Relaxed structures: Zn0.1875Cd0.8125Se/Cd0.6875Mg0.3125Se on Zn0.125Cd0.875Se(001)

Each layer is strained to the substrate's lattice, and an alloy is one quasirandom cell.

A superlattice of the two layers (Cd38Mg6Se48Zn4), relaxed in r2SCAN:
96
Lattice="8.5659 0 0 0 8.5659 0 0 0 36.1215" pbc="T T T"
Zn 0.006 0.006 0.719
Cd 0.003 4.282 0.662
Cd 4.283 0.004 0.79
Cd 4.281 4.281 0.767
Se 2.003 0.003 2.164
Se 6.568 0.002 2.158
Se 6.462 4.283 2.245
Se 2.105 4.282 2.25
Cd 6.514 6.45 3.749
Cd 2.053 2.118 3.756
Cd 6.515 2.118 3.752
Cd 2.053 6.45 3.753
Se 4.285 2.136 5.168
Se 4.284 6.431 5.166
Se -0.001 2.142 5.424
Se -0.001 6.424 5.422
Zn 0 -0.001 6.707
Cd 4.283 0 6.7
Zn 0 4.283 6.721
Cd 4.283 4.284 6.702
Se 2.027 0 8.088
Se 6.539 0 8.089
Se 2.022 4.283 8.117
Se 6.544 4.283 8.117
Cd 2.062 2.127 9.651
Cd 6.503 2.127 9.651
Cd 2.062 6.439 9.651
Cd 6.503 6.439 9.651
Se 4.283 2.145 11.083
Se 4.283 6.42 11.083
Se 0 2.035 11.303
Se 0 6.531 11.302
Cd 4.284 -0.001 12.624
Cd 4.283 4.283 12.632
Zn -0.001 -0.001 12.696
Cd 8.565 4.283 12.714
Se 2.048 8.564 14.068
Se 6.517 8.565 14.071
Se 2.17 4.283 14.209
Se 6.395 4.283 14.211
Cd 2.139 2.095 15.682
Cd 6.425 2.096 15.686
Cd 2.14 6.469 15.685
Cd 6.425 6.469 15.688
Se 0.001 2.124 17.226
Se 4.28 2.056 17.234
Se 0.001 6.439 17.23
Se 4.281 6.509 17.239
Cd 0.004 4.28 18.746
Cd 4.28 4.281 18.672
Cd 0.002 0 18.798
Mg 4.279 0.002 18.755
Se 6.357 0.005 20.248
Se 6.406 4.273 20.249
Se 2.207 0.002 20.258
Se 2.161 4.279 20.26
Cd 2.163 2.141 21.814
Cd 6.404 2.139 21.807
Cd 2.164 6.423 21.803
Cd 6.403 6.421 21.782
Se 8.563 2.142 23.329
Se 8.557 6.425 23.306
Se 4.286 2.19 23.391
Se 4.293 6.366 23.369
Mg 4.295 4.287 24.854
Cd 8.55 4.292 24.873
Cd 4.299 8.554 24.852
Cd 8.55 8.558 24.864
Se 2.203 4.34 26.326
Se 6.359 4.287 26.375
Se 2.145 8.506 26.379
Se 6.421 8.564 26.432
Cd 2.172 2.155 27.82
Mg 6.402 2.16 27.807
Mg 2.164 6.406 27.837
Mg 6.4 6.409 27.823
Se 8.513 2.16 29.245
Se 8.562 6.406 29.197
Se 4.345 2.107 29.332
Se 4.285 6.463 29.282
Cd 8.555 8.552 30.748
Cd 4.294 4.299 30.825
Cd 8.56 4.298 30.792
Mg 4.287 8.554 30.768
Se 2.185 8.565 32.222
Se 6.375 8.557 32.242
Se 2.126 4.287 32.345
Se 6.445 4.293 32.367
Cd 2.126 2.097 33.83
Cd 6.441 2.096 33.838
Cd 2.126 6.472 33.836
Cd 6.443 6.472 33.86
Se 0.004 2.012 35.406
Se 4.281 2.134 35.353
Se 4.278 6.433 35.363
Se 0.009 6.559 35.417
